Relaxed surfaces of Sr3IrO6 (P21/c)

Miller indices refer to the conventional cell with roughly a = 5.8 Å, b = 6.1 Å, c = 10.1 Å, beta = 124.6°. A slab's termination, or an adsorbate's site, needn't be the most stable one. Unless it was free, the lattice is the bulk crystal's, which may come from another functional.

A (111) slab (6 Ir, 36 O and 18 Sr atoms), relaxed in r2SCAN with the first 24 atoms held:
60
Lattice="8.3963 0 0 -0.3768 11.7981 0 0 0 24.2658" pbc="T T F"
O 4.385 4.998 9.169
O 7.785 4.042 9.388
O 4.559 10.651 9.415
O 7.96 9.695 9.634
O 4.658 1.553 9.833
O 3.681 7.505 9.959
O 2.136 11.689 10.24
Sr 1.791 9.03 10.693
Sr 5.866 8.913 10.757
O 2.304 5.321 10.889
Sr -0.041 5.863 10.884
Ir 4.157 5.863 10.884
O 6.01 6.404 10.879
Sr -0.229 11.762 10.884
Ir 3.969 11.762 10.884
Sr 2.448 2.813 11.011
Sr 6.523 2.695 11.075
O 6.179 0.037 11.528
O 4.634 4.22 11.808
O 3.656 10.173 11.935
O 0.355 2.031 12.134
O 3.755 1.075 12.352
O 0.529 7.683 12.38
O 3.929 6.727 12.599
O 0.357 1.74 6.523
O 0.227 4.583 6.949
O 4.067 0.144 7.007
O 7.7 10.394 7.004
O 6.452 2.911 7.409
Sr 3.939 9.552 7.511
Sr 6.438 0.378 7.642
Sr 1.734 0.098 7.718
Sr 4.117 2.543 7.745
O 6.305 8.223 7.747
Ir -0.048 2.955 7.854
O 1.565 9.251 7.866
Ir 8.074 8.864 7.987
Sr 6.534 5.613 8.066
Sr 2.032 5.525 8.375
O 1.869 3.022 8.474
O 0.154 7.142 8.772
O 8.118 1.391 9.072
O 0.203 10.334 12.694
O 8.16 4.583 12.997
O 6.448 8.709 13.295
Sr 6.284 6.202 13.393
Sr 1.781 6.111 13.701
Ir 0.24 2.861 13.781
O 6.749 2.473 13.904
Ir -0.031 8.772 13.913
O 2.01 3.5 14.018
Sr 4.199 9.183 14.021
Sr 1.873 11.344 14.136
Sr 6.58 11.628 14.051
Sr 4.376 2.174 14.254
O 1.866 8.811 14.358
O 0.613 1.33 14.765
O 8.088 7.143 14.818
O 4.247 11.582 14.761
O 7.965 9.989 15.243

A (111) slab with H2O added as an adsorbate (2 H, 6 Ir, 37 O and 18 Sr atoms), relaxed in r2SCAN with the first 18 atoms held:
63
Lattice="8.3963 0 0 -0.3768 11.7981 0 0 0 24.2658" pbc="T T F"
O 0.357 1.74 6.523
O 0.227 4.583 6.949
O 4.067 0.144 7.007
O 7.7 10.394 7.004
O 6.452 2.911 7.409
Sr 3.939 9.552 7.511
Sr 6.438 0.378 7.642
Sr 1.734 0.098 7.718
Sr 4.117 2.543 7.745
O 6.305 8.223 7.747
Ir -0.048 2.955 7.854
O 1.565 9.251 7.866
Ir 8.074 8.864 7.987
Sr 6.534 5.613 8.066
Sr 2.032 5.525 8.375
O 1.869 3.022 8.474
O 0.154 7.142 8.772
O 8.118 1.391 9.072
O 4.333 4.725 9.145
O 7.886 4.098 9.417
O 3.706 7.357 9.548
O 4.807 10.646 9.461
O 7.938 9.597 9.693
O 4.566 1.542 9.821
O 2.199 11.398 10.098
O 6.05 6.326 10.648
Ir 4.182 5.881 10.733
Sr 1.922 8.878 10.668
Sr 5.723 8.794 10.799
Sr -0.218 11.766 10.847
Sr 6.429 2.743 10.861
Sr 2.616 2.923 10.889
O 2.295 5.413 10.886
Sr -0.053 5.815 10.92
Ir 3.966 11.706 10.856
O 6.11 0.219 11.621
O 0.37 2.245 11.824
O 4.633 4.37 11.909
O 3.735 10.101 11.925
O 3.468 1.011 12.21
O 4.013 7.076 12.238
O 0.48 7.612 12.317
O 0.155 10.316 12.639
O 8.18 4.653 13.09
O 6.481 8.599 13.249
Sr 6.11 6.078 13.448
Ir 0.268 2.86 13.565
Sr 2.052 6.072 13.616
O 6.782 2.466 13.731
O 2.067 3.446 13.775
Ir -0.032 8.789 13.763
Sr 4.385 2.21 14.026
Sr 1.997 11.343 13.955
Sr 6.561 11.652 14.042
Sr 4.236 9 14.128
O 1.829 8.826 14.233
O 0.653 1.257 14.449
O 4.264 11.633 14.701
O 8.167 7.047 14.868
O 4.213 6.518 14.992
O 7.883 9.847 15.199
H 8.123 7.369 15.776
H 4.237 6.39 15.943

A (111) slab with H2O added as an adsorbate (2 H, 6 Ir, 37 O and 18 Sr atoms), relaxed in r2SCAN with the first 18 atoms held:
63
Lattice="8.3963 0 0 -0.3768 11.7981 0 0 0 24.2658" pbc="T T F"
O 0.357 1.74 6.523
O 0.227 4.583 6.949
O 4.067 0.144 7.007
O 7.7 10.394 7.004
O 6.452 2.911 7.409
Sr 3.939 9.552 7.511
Sr 6.438 0.378 7.642
Sr 1.734 0.098 7.718
Sr 4.117 2.543 7.745
O 6.305 8.223 7.747
Ir -0.048 2.955 7.854
O 1.565 9.251 7.866
Ir 8.074 8.864 7.987
Sr 6.534 5.613 8.066
Sr 2.032 5.525 8.375
O 1.869 3.022 8.474
O 0.154 7.142 8.772
O 8.118 1.391 9.072
O 4.334 4.72 9.149
O 7.889 4.101 9.419
O 3.717 7.352 9.53
O 4.791 10.642 9.462
O 7.934 9.603 9.688
O 4.56 1.547 9.82
O 2.185 11.41 10.1
Sr 1.968 8.889 10.58
Ir 4.178 5.878 10.736
O 6.045 6.326 10.654
Sr 5.722 8.795 10.799
Sr 6.423 2.75 10.866
Sr 2.597 2.923 10.889
O 2.288 5.414 10.878
Sr -0.063 5.822 10.922
Ir 3.958 11.714 10.857
Sr -0.226 11.75 10.869
O 6.096 0.231 11.62
O 0.356 2.235 11.842
O 4.621 4.372 11.912
O 3.725 10.107 11.918
O 3.459 1.019 12.21
O 3.997 7.077 12.233
O 0.538 7.696 12.198
O 0.043 10.355 12.758
O 8.159 4.659 13.073
O 6.46 8.572 13.232
Sr 6.081 6.061 13.5
Ir 0.25 2.871 13.577
Sr 2.021 6.081 13.627
O 6.761 2.481 13.747
Ir -0.044 8.664 13.721
O 2.048 3.461 13.778
Sr 1.963 11.346 13.932
Sr 4.361 2.204 14.04
Sr 4.214 9.009 14.117
Sr 6.548 11.667 14.051
O 1.791 8.854 14.241
O 0.635 1.282 14.48
O 8.16 7.098 14.709
O 4.239 11.623 14.7
O 4.166 6.528 14.999
O 7.793 9.86 15.302
H 4.153 6.411 15.953
H 7.908 9.334 16.097

A (111) slab with NH3 added as an adsorbate (3 H, 6 Ir, 1 N, 36 O and 18 Sr atoms), relaxed in r2SCAN with the first 18 atoms held:
64
Lattice="8.3963 0 0 -0.3768 11.7981 0 0 0 24.2658" pbc="T T F"
O 0.357 1.74 6.523
O 0.227 4.583 6.949
O 4.067 0.144 7.007
O 7.7 10.394 7.004
O 6.452 2.911 7.409
Sr 3.939 9.552 7.511
Sr 6.438 0.378 7.642
Sr 1.734 0.098 7.718
Sr 4.117 2.543 7.745
O 6.305 8.223 7.747
Ir -0.048 2.955 7.854
O 1.565 9.251 7.866
Ir 8.074 8.864 7.987
Sr 6.534 5.613 8.066
Sr 2.032 5.525 8.375
O 1.869 3.022 8.474
O 0.154 7.142 8.772
O 8.118 1.391 9.072
O 4.327 4.791 9.179
O 7.866 4.087 9.404
O 4.854 10.672 9.433
O 7.936 9.623 9.676
O 4.548 1.554 9.829
O 3.71 7.387 9.796
O 2.219 11.371 10.038
O 6.041 6.319 10.787
Sr 5.762 8.818 10.787
Sr 1.846 8.922 10.775
Ir 3.962 11.691 10.834
Sr 6.437 2.728 10.871
Sr 2.613 2.895 10.888
O 2.285 5.38 10.943
Sr -0.047 5.797 10.861
Ir 4.174 5.839 10.861
Sr -0.179 11.775 10.872
O 6.094 0.245 11.626
O 0.377 2.251 11.841
O 4.622 4.254 11.905
O 3.781 10.061 11.853
O 3.39 0.925 12.198
O 0.319 7.58 12.275
O 4.02 6.864 12.535
O 0.273 10.286 12.602
O 8.155 4.637 13.052
O 6.472 8.792 13.271
Sr 6.315 6.239 13.391
Ir 0.261 2.851 13.585
Sr 1.806 6.094 13.599
O 6.784 2.437 13.729
O 2.047 3.469 13.832
Ir -0.022 8.756 13.818
Sr 4.388 2.129 13.948
Sr 6.584 11.598 14.005
Sr 4.233 9.104 14.08
Sr 1.891 11.295 14.118
O 1.886 8.705 14.16
O 0.637 1.28 14.507
O 4.259 11.568 14.685
O 8.111 7.16 14.817
O 8.072 9.988 15.177
H 6.644 7.572 15.869
N 5.679 7.832 16.147
H 5.808 8.765 16.536
H 5.431 7.253 16.943

A (111) slab (6 Ir, 36 O and 18 Sr atoms), relaxed in r2SCAN with the first 18 atoms held:
60
Lattice="8.3963 0 0 -0.3768 11.7981 0 0 0 24.2658" pbc="T T F"
O 0.357 1.74 6.523
O 0.227 4.583 6.949
O 4.067 0.144 7.007
O 7.7 10.394 7.004
O 6.452 2.911 7.409
Sr 3.939 9.552 7.511
Sr 6.438 0.378 7.642
Sr 1.734 0.098 7.718
Sr 4.117 2.543 7.745
O 6.305 8.223 7.747
Ir -0.048 2.955 7.854
O 1.565 9.251 7.866
Ir 8.074 8.864 7.987
Sr 6.534 5.613 8.066
Sr 2.032 5.525 8.375
O 1.869 3.022 8.474
O 0.154 7.142 8.772
O 8.118 1.391 9.072
O 4.322 4.803 9.178
O 7.864 4.085 9.403
O 4.868 10.676 9.435
O 7.935 9.617 9.679
O 4.544 1.557 9.832
O 3.713 7.398 9.82
O 2.222 11.353 10.027
Sr -0.043 5.8 10.847
O 6.044 6.321 10.785
Sr 5.775 8.821 10.801
Sr 1.826 8.917 10.797
Ir 3.958 11.691 10.829
Sr 6.442 2.724 10.874
Sr 2.603 2.901 10.89
Ir 4.177 5.842 10.869
Sr -0.184 11.769 10.875
O 2.285 5.392 10.952
O 6.08 0.247 11.646
O 0.378 2.232 11.846
O 3.78 10.047 11.834
O 4.622 4.247 11.893
O 3.364 0.907 12.183
O 0.248 7.572 12.284
O 4.037 6.852 12.559
O 0.23 10.282 12.613
O 8.163 4.632 13.032
Sr 6.357 6.237 13.372
O 6.437 8.787 13.373
Ir 0.256 2.85 13.583
Sr 1.8 6.091 13.584
O 6.778 2.444 13.727
O 2.048 3.457 13.81
Sr 4.38 2.115 13.929
Ir -0.035 8.748 13.852
Sr 4.194 9.174 14.013
Sr 6.585 11.595 14.046
O 1.89 8.691 14.116
Sr 1.836 11.301 14.155
O 0.616 1.293 14.532
O 4.228 11.574 14.662
O 8.121 7.164 14.829
O -0.258 10.014 15.193

A (111) slab (6 Ir, 36 O and 18 Sr atoms), relaxed in RPBE with the first 24 atoms held:
60
Lattice="8.5471 0 0 -0.3892 12.0088 0 0 0 24.4308" pbc="T T F"
O 4.441 5.108 10.467
O 7.902 4.124 10.678
O 4.627 10.854 10.726
O 8.087 9.87 10.938
O 4.713 1.592 11.148
O 3.736 7.657 11.281
O 2.153 11.897 11.559
Sr 1.81 9.202 12.031
Sr 5.957 9.075 12.09
O 2.326 5.436 12.21
Sr -0.065 5.982 12.215
Ir 4.208 5.982 12.215
O 6.091 6.528 12.221
Sr -0.26 11.987 12.215
Ir 4.014 11.987 12.215
Sr 2.46 2.889 12.341
Sr 6.607 2.762 12.4
O 6.264 0.068 12.872
O 4.681 4.308 13.15
O 3.704 10.372 13.283
O 0.33 2.095 13.493
O 3.79 1.11 13.705
O 0.515 7.841 13.752
O 3.976 6.856 13.964
O 0.396 1.815 7.748
O 4.223 0.195 8.2
O 0.263 4.686 8.218
O 7.915 10.593 8.222
Sr 6.722 0.492 8.536
O 6.599 3.014 8.597
Sr 4.043 9.821 8.776
O 6.492 8.374 8.914
Sr 1.814 0.128 8.957
Sr 4.239 2.595 9.072
Ir -0.03 3.034 9.123
O 1.627 9.453 9.156
Sr 6.674 5.728 9.309
Ir -0.293 9.045 9.253
Sr 2.092 5.661 9.662
O 1.903 3.089 9.756
O 0.17 7.292 10.07
O 8.242 1.406 10.291
O 0.175 10.559 14.139
O 8.247 4.672 14.361
O 6.514 8.875 14.675
Sr 6.325 6.303 14.768
Sr 1.743 6.236 15.121
Ir 0.163 2.919 15.178
O 6.789 2.511 15.275
Ir -0.1 8.931 15.308
Sr 4.178 9.37 15.359
O 1.925 3.59 15.517
Sr 6.603 11.837 15.474
Sr 4.374 2.143 15.655
O 1.818 8.95 15.834
Sr 1.695 11.473 15.895
O 0.502 1.371 16.209
O 8.154 7.278 16.212
O 4.194 11.77 16.231
O 8.02 10.15 16.683

A (111) slab with H added as an adsorbate (1 H, 6 Ir, 36 O and 18 Sr atoms, net moment 1 μB), relaxed in RPBE with the first 38 atoms held:
61
Lattice="8.5471 0 0 -0.3892 12.0088 0 0 0 24.4308" pbc="T T F"
O 0.396 1.815 6.498
O 4.223 0.195 6.95
O 0.263 4.686 6.968
O 7.915 10.593 6.972
Sr 6.722 0.492 7.286
O 6.599 3.014 7.347
Sr 4.043 9.821 7.526
Sr 1.814 0.128 7.707
O 6.492 8.374 7.664
Sr 4.239 2.595 7.822
Ir -0.03 3.034 7.873
O 1.627 9.453 7.906
Ir -0.293 9.045 8.003
Sr 6.674 5.728 8.059
Sr 2.092 5.661 8.412
O 1.903 3.089 8.506
O 0.17 7.292 8.82
O 8.242 1.406 9.041
O 4.441 5.108 9.217
O 7.902 4.124 9.428
O 4.627 10.854 9.476
O 8.087 9.87 9.688
O 4.713 1.592 9.898
O 3.736 7.657 10.031
O 2.153 11.897 10.309
Sr 5.957 9.075 10.84
Sr 1.81 9.202 10.781
O 2.326 5.436 10.96
Sr -0.065 5.982 10.965
Ir 4.208 5.982 10.965
O 6.091 6.528 10.971
Sr -0.26 11.987 10.965
Ir 4.014 11.987 10.965
Sr 6.607 2.762 11.15
Sr 2.46 2.889 11.091
O 6.264 0.068 11.622
O 4.681 4.308 11.9
O 3.704 10.372 12.033
O 0.33 2.145 12.114
O 0.342 7.805 12.393
O 3.735 1.116 12.492
O 4.015 6.85 12.832
O 0.165 10.584 12.799
O 8.232 4.72 13.142
O 6.507 8.922 13.406
Sr 6.439 6.403 13.507
Ir 0.205 2.955 13.844
Sr 1.712 6.219 13.806
O 6.773 2.466 13.862
Sr 4.393 2.852 13.947
O 2.061 3.667 14.005
Ir -0.099 8.98 14.005
Sr 4.17 9.12 14.011
Sr 1.893 11.644 14.14
Sr 6.659 11.935 14.14
O 1.823 9.01 14.398
O 0.603 1.406 14.83
O 8.208 7.352 14.972
O 4.301 11.476 15.197
O 8.043 10.206 15.359
H 4.345 11.419 16.165

A (111) slab with H added as an adsorbate (1 H, 6 Ir, 36 O and 18 Sr atoms, net moment 0.1 μB), relaxed in RPBE with the first 38 atoms held:
61
Lattice="8.5471 0 0 -0.3892 12.0088 0 0 0 24.4308" pbc="T T F"
O 0.396 1.815 6.498
O 4.223 0.195 6.95
O 0.263 4.686 6.968
O 7.915 10.593 6.972
Sr 6.722 0.492 7.286
O 6.599 3.014 7.347
Sr 4.043 9.821 7.526
Sr 1.814 0.128 7.707
O 6.492 8.374 7.664
Sr 4.239 2.595 7.822
Ir -0.03 3.034 7.873
O 1.627 9.453 7.906
Ir -0.293 9.045 8.003
Sr 6.674 5.728 8.059
Sr 2.092 5.661 8.412
O 1.903 3.089 8.506
O 0.17 7.292 8.82
O 8.242 1.406 9.041
O 4.441 5.108 9.217
O 7.902 4.124 9.428
O 4.627 10.854 9.476
O 8.087 9.87 9.688
O 4.713 1.592 9.898
O 3.736 7.657 10.031
O 2.153 11.897 10.309
Sr 5.957 9.075 10.84
Sr 1.81 9.202 10.781
O 2.326 5.436 10.96
Sr -0.065 5.982 10.965
Ir 4.208 5.982 10.965
O 6.091 6.528 10.971
Sr -0.26 11.987 10.965
Ir 4.014 11.987 10.965
Sr 6.607 2.762 11.15
Sr 2.46 2.889 11.091
O 6.264 0.068 11.622
O 4.681 4.308 11.9
O 3.704 10.372 12.033
O 0.327 2.164 12.147
O 3.68 1.126 12.419
O 0.411 7.797 12.362
O 4.005 6.861 12.812
O 0.095 10.534 12.879
O 8.274 4.705 13.09
O 6.515 8.828 13.429
Sr 6.338 6.259 13.505
Sr 1.786 6.177 13.776
Ir 0.219 2.917 13.889
Ir -0.074 8.866 13.93
O 6.843 2.502 14.017
Sr 4.226 9.306 14.097
O 1.974 3.599 14.231
Sr 1.909 11.575 14.211
Sr 4.437 2.198 14.342
Sr 6.662 11.876 14.258
O 1.838 8.974 14.425
O 0.609 1.298 14.819
O 4.288 11.814 14.921
O 8.22 7.297 14.958
O 8.021 10.15 15.524
H 8.152 9.629 16.33

A (111) slab (6 Ir, 36 O and 18 Sr atoms), relaxed in RPBE with the first 38 atoms held:
60
Lattice="8.5471 0 0 -0.3892 12.0088 0 0 0 24.4308" pbc="T T F"
O 0.396 1.815 6.498
O 4.223 0.195 6.95
O 0.263 4.686 6.968
O 7.915 10.593 6.972
Sr 6.722 0.492 7.286
O 6.599 3.014 7.347
Sr 4.043 9.821 7.526
Sr 1.814 0.128 7.707
O 6.492 8.374 7.664
Sr 4.239 2.595 7.822
Ir -0.03 3.034 7.873
O 1.627 9.453 7.906
Ir -0.293 9.045 8.003
Sr 6.674 5.728 8.059
Sr 2.092 5.661 8.412
O 1.903 3.089 8.506
O 0.17 7.292 8.82
O 8.242 1.406 9.041
O 4.441 5.108 9.217
O 7.902 4.124 9.428
O 4.627 10.854 9.476
O 8.087 9.87 9.688
O 4.713 1.592 9.898
O 3.736 7.657 10.031
O 2.153 11.897 10.309
Sr 5.957 9.075 10.84
Sr 1.81 9.202 10.781
O 2.326 5.436 10.96
Sr -0.065 5.982 10.965
Ir 4.208 5.982 10.965
O 6.091 6.528 10.971
Sr -0.26 11.987 10.965
Ir 4.014 11.987 10.965
Sr 6.607 2.762 11.15
Sr 2.46 2.889 11.091
O 6.264 0.068 11.622
O 4.681 4.308 11.9
O 3.704 10.372 12.033
O 0.333 2.152 12.151
O 3.703 1.129 12.4
O 0.347 7.777 12.385
O 4.002 6.868 12.797
O 0.187 10.51 12.792
O 8.236 4.669 13.121
O 6.506 8.911 13.437
Sr 6.346 6.319 13.508
Sr 1.752 6.237 13.804
Ir 0.178 2.906 13.872
O 6.809 2.472 13.981
Ir -0.1 8.916 13.991
Sr 4.191 9.321 14.098
O 1.945 3.578 14.19
Sr 6.61 11.809 14.231
Sr 4.388 2.15 14.352
O 1.831 8.891 14.416
Sr 1.765 11.475 14.44
O 0.548 1.338 14.857
O 8.173 7.288 14.939
O 4.218 11.772 14.934
O 8.121 10.157 15.37

A (111) slab with H added as an adsorbate (1 H, 6 Ir, 36 O and 18 Sr atoms, net moment 0.6 μB), relaxed in r2SCAN with the first 18 atoms held:
61
Lattice="8.3963 0 0 -0.3768 11.7981 0 0 0 24.2658" pbc="T T F"
O 0.357 1.74 6.523
O 0.227 4.583 6.949
O 4.067 0.144 7.007
O 7.7 10.394 7.004
O 6.452 2.911 7.409
Sr 3.939 9.552 7.511
Sr 6.438 0.378 7.642
Sr 1.734 0.098 7.718
Sr 4.117 2.543 7.745
O 6.305 8.223 7.747
Ir -0.048 2.955 7.854
O 1.565 9.251 7.866
Ir 8.074 8.864 7.987
Sr 6.534 5.613 8.066
Sr 2.032 5.525 8.375
O 1.869 3.022 8.474
O 0.154 7.142 8.772
O 8.118 1.391 9.072
O 4.32 4.79 9.167
O 7.867 4.084 9.404
O 4.859 10.675 9.437
O 7.938 9.608 9.688
O 4.536 1.555 9.826
O 3.709 7.397 9.826
O 2.211 11.343 10.028
Sr -0.043 5.788 10.847
O 6.059 6.327 10.775
Sr 5.761 8.823 10.802
Sr 1.83 8.91 10.791
Ir 3.951 11.692 10.827
Sr 6.432 2.725 10.852
Sr 2.609 2.914 10.876
Ir 4.183 5.843 10.863
Sr -0.169 11.784 10.869
O 2.273 5.396 10.963
O 6.071 0.253 11.646
O 0.372 2.26 11.829
O 3.762 10.054 11.842
O 4.627 4.251 11.901
O 3.35 0.913 12.179
O 0.214 7.518 12.377
O 4.053 6.868 12.577
O 0.228 10.275 12.586
O 8.176 4.634 13.059
Sr 6.343 6.245 13.335
O 6.419 8.794 13.375
Sr 1.869 6.06 13.55
Ir 0.259 2.84 13.579
O 6.788 2.435 13.734
O 2.048 3.445 13.833
Ir -0.029 8.796 13.818
Sr 4.388 2.125 13.908
Sr 4.191 9.148 14.005
Sr 6.57 11.581 14.032
O 1.909 8.676 14.132
Sr 1.877 11.29 14.124
O 0.623 1.257 14.495
O 4.236 11.584 14.667
O 8.115 7.073 15.002
O -0.271 9.969 15.225
H -0.226 7.416 15.898

A (111) slab with H added as an adsorbate (1 H, 6 Ir, 36 O and 18 Sr atoms, net moment 1 μB), relaxed in r2SCAN with the first 18 atoms held:
61
Lattice="8.3963 0 0 -0.3768 11.7981 0 0 0 24.2658" pbc="T T F"
O 0.357 1.74 6.523
O 0.227 4.583 6.949
O 4.067 0.144 7.007
O 7.7 10.394 7.004
O 6.452 2.911 7.409
Sr 3.939 9.552 7.511
Sr 6.438 0.378 7.642
Sr 1.734 0.098 7.718
Sr 4.117 2.543 7.745
O 6.305 8.223 7.747
Ir -0.048 2.955 7.854
O 1.565 9.251 7.866
Ir 8.074 8.864 7.987
Sr 6.534 5.613 8.066
Sr 2.032 5.525 8.375
O 1.869 3.022 8.474
O 0.154 7.142 8.772
O 8.118 1.391 9.072
O 4.315 4.642 9.162
O 7.984 4.16 9.423
O 3.68 7.298 9.589
O 5.261 10.812 9.588
O 7.952 9.479 9.733
O 4.515 1.549 9.827
O 2.509 11.121 9.757
Sr 5.612 8.526 10.535
Sr 1.974 8.849 10.528
Sr 6.365 2.941 10.73
O 6.006 6.031 10.718
Ir 4.095 5.706 10.812
Ir 3.977 11.698 10.807
Sr 2.299 2.855 10.867
O 2.179 5.358 10.915
Sr -0.093 6.05 10.899
Sr 7.543 11.594 10.876
O 3.852 9.999 11.782
O 5.842 0.566 11.929
O 3.098 0.776 11.995
O 0.151 1.969 11.967
O 4.5 4.104 11.992
O 0.774 7.822 12.358
O 3.943 6.79 12.509
O 8.163 4.515 12.807
O 6.444 8.121 12.781
O -0.198 10.349 12.872
Sr 6.07 5.695 13.335
Sr 1.841 5.872 13.453
Sr 4.372 2.069 13.584
Ir 0.168 2.796 13.616
O 2.008 3.315 13.656
Ir 8.02 8.572 13.733
Sr 4.426 9.137 13.929
Sr 1.801 11.378 13.906
O 6.712 2.667 14.061
Sr 6.503 11.769 14.312
O 8.052 6.894 14.567
O 4.127 11.503 14.562
O 0.553 1.307 14.686
O 1.524 8.975 14.714
O 6.909 9.414 15.005
H 1.313 8.84 15.646

A (111) slab with H added as an adsorbate (1 H, 6 Ir, 36 O and 18 Sr atoms, net moment 1 μB), relaxed in r2SCAN with the first 18 atoms held:
61
Lattice="8.3963 0 0 -0.3768 11.7981 0 0 0 24.2658" pbc="T T F"
O 0.357 1.74 6.523
O 0.227 4.583 6.949
O 4.067 0.144 7.007
O 7.7 10.394 7.004
O 6.452 2.911 7.409
Sr 3.939 9.552 7.511
Sr 6.438 0.378 7.642
Sr 1.734 0.098 7.718
Sr 4.117 2.543 7.745
O 6.305 8.223 7.747
Ir -0.048 2.955 7.854
O 1.565 9.251 7.866
Ir 8.074 8.864 7.987
Sr 6.534 5.613 8.066
Sr 2.032 5.525 8.375
O 1.869 3.022 8.474
O 0.154 7.142 8.772
O 8.118 1.391 9.072
O 4.322 4.733 9.164
O 7.885 4.088 9.408
O 4.786 10.655 9.478
O 7.902 9.586 9.686
O 4.559 1.538 9.838
O 3.678 7.407 9.758
O 2.189 11.446 10.136
Sr 1.855 8.903 10.728
Sr -0.046 5.83 10.835
O 6.023 6.258 10.79
Sr 5.691 8.746 10.771
Sr -0.261 11.73 10.834
Sr 6.431 2.776 10.864
Sr 2.581 2.877 10.852
Ir 4.15 5.808 10.866
Ir 3.964 11.719 10.874
O 2.275 5.357 10.979
O 6.103 0.223 11.634
O 0.366 2.164 11.887
O 4.613 4.179 12.035
O 3.721 10.113 11.957
O 3.506 1.001 12.301
O 0.308 7.61 12.26
O 3.999 6.879 12.607
O 0.158 10.316 12.64
O 8.131 4.58 12.981
Sr 6.299 6.163 13.32
O 6.41 8.732 13.306
Ir 0.24 2.83 13.606
Sr 1.774 6.083 13.556
O 6.77 2.409 13.797
Sr 4.339 2.585 13.807
Ir -0.08 8.735 13.845
O 1.995 3.509 13.91
Sr 1.899 11.306 13.937
Sr 4.153 8.914 13.954
Sr 6.626 11.588 13.963
O 1.837 8.734 14.181
O 0.649 1.246 14.508
O 8.078 7.127 14.781
O 4.266 11.399 14.963
O 8.003 9.964 15.198
H 4.311 11.395 15.925

A (111) slab (6 Ir, 36 O and 18 Sr atoms), relaxed in r2SCAN with the first 24 atoms held:
60
Lattice="8.3963 0 0 -0.3768 11.7981 0 0 0 24.2658" pbc="T T F"
O 4.385 4.998 10.418
O 7.785 4.042 10.637
O 4.559 10.651 10.665
O 7.96 9.695 10.883
O 4.658 1.553 11.082
O 3.681 7.505 11.209
O 2.136 11.689 11.489
Sr 1.791 9.03 11.942
Sr 5.866 8.913 12.006
O 2.304 5.321 12.138
Sr -0.041 5.863 12.133
Ir 4.157 5.863 12.133
O 6.01 6.404 12.128
Sr -0.229 11.762 12.133
Ir 3.969 11.762 12.133
Sr 6.523 2.695 12.324
Sr 2.448 2.813 12.26
O 6.179 0.037 12.777
O 4.634 4.22 13.057
O 3.656 10.173 13.184
O 0.355 2.031 13.383
O 3.755 1.075 13.601
O 0.529 7.683 13.629
O 3.929 6.727 13.848
O 0.354 1.74 7.772
O 0.228 4.584 8.199
O 4.067 0.147 8.255
O 7.699 10.396 8.254
O 6.451 2.916 8.658
Sr 3.939 9.556 8.76
Sr 6.441 0.383 8.882
Sr 1.734 0.101 8.968
Sr 4.117 2.544 8.996
O 6.304 8.225 9.001
Ir -0.049 2.955 9.103
O 1.566 9.253 9.112
Ir 8.075 8.865 9.236
Sr 6.534 5.613 9.315
Sr 2.032 5.525 9.624
O 1.867 3.02 9.724
O 0.156 7.144 10.018
O 8.114 1.39 10.32
O 0.2 10.336 13.946
O 8.158 4.582 14.248
O 6.447 8.705 14.542
Sr 6.282 6.2 14.642
Ir 0.239 2.86 15.03
Sr 1.78 6.112 14.951
O 6.748 2.472 15.154
Ir -0.033 8.771 15.163
O 2.01 3.5 15.265
Sr 4.198 9.182 15.27
Sr 6.58 11.624 15.298
Sr 1.874 11.343 15.384
Sr 4.375 2.17 15.505
O 1.863 8.81 15.607
O 0.615 1.329 16.012
O 4.247 11.578 16.011
O 8.086 7.141 16.067
O 7.96 9.985 16.494

A (111) slab (6 Ir, 36 O and 18 Sr atoms), relaxed in r2SCAN with the first 33 atoms held:
60
Lattice="8.3963 0 0 -0.3768 11.7981 0 0 0 24.2658" pbc="T T F"
O 0.354 1.74 6.522
O 0.228 4.584 6.949
O 4.067 0.147 7.005
O 7.699 10.396 7.004
O 6.451 2.916 7.408
Sr 3.939 9.556 7.51
Sr 6.441 0.383 7.632
Sr 1.734 0.101 7.718
Sr 4.117 2.544 7.746
O 6.304 8.225 7.751
Ir -0.049 2.955 7.853
O 1.566 9.253 7.862
Ir 8.075 8.865 7.986
Sr 6.534 5.613 8.065
Sr 2.032 5.525 8.374
O 1.867 3.02 8.474
O 0.156 7.144 8.768
O 8.114 1.39 9.07
O 4.385 4.998 9.168
O 7.785 4.042 9.387
O 4.559 10.651 9.415
O 7.96 9.695 9.633
O 4.658 1.553 9.832
O 3.681 7.505 9.959
O 2.136 11.689 10.239
Sr 1.791 9.03 10.692
Sr 5.866 8.913 10.756
O 2.304 5.321 10.888
Sr -0.041 5.863 10.883
Ir 4.157 5.863 10.883
O 6.01 6.404 10.878
Sr -0.229 11.762 10.883
Ir 3.969 11.762 10.883
Sr 2.618 2.833 10.911
Sr 6.466 2.718 10.974
O 6.162 0.089 11.56
O 4.636 4.248 11.841
O 0.412 2.195 11.909
O 3.681 10.149 11.912
O 3.636 1.076 12.3
O 0.342 7.629 12.254
O 3.982 6.774 12.648
O 0.229 10.299 12.616
O 8.151 4.617 13.016
O 6.442 8.775 13.313
Sr 6.309 6.229 13.38
Ir 0.268 2.855 13.629
Sr 1.782 6.115 13.627
O 6.78 2.423 13.749
Ir -0.029 8.762 13.843
O 2.025 3.501 13.929
Sr 4.198 9.146 14.003
Sr 6.589 11.592 14.043
Sr 1.902 11.318 14.06
Sr 4.399 2.171 14.169
O 1.88 8.724 14.182
O 0.644 1.287 14.555
O 4.255 11.585 14.721
O 8.104 7.16 14.791
O -0.305 10.002 15.188
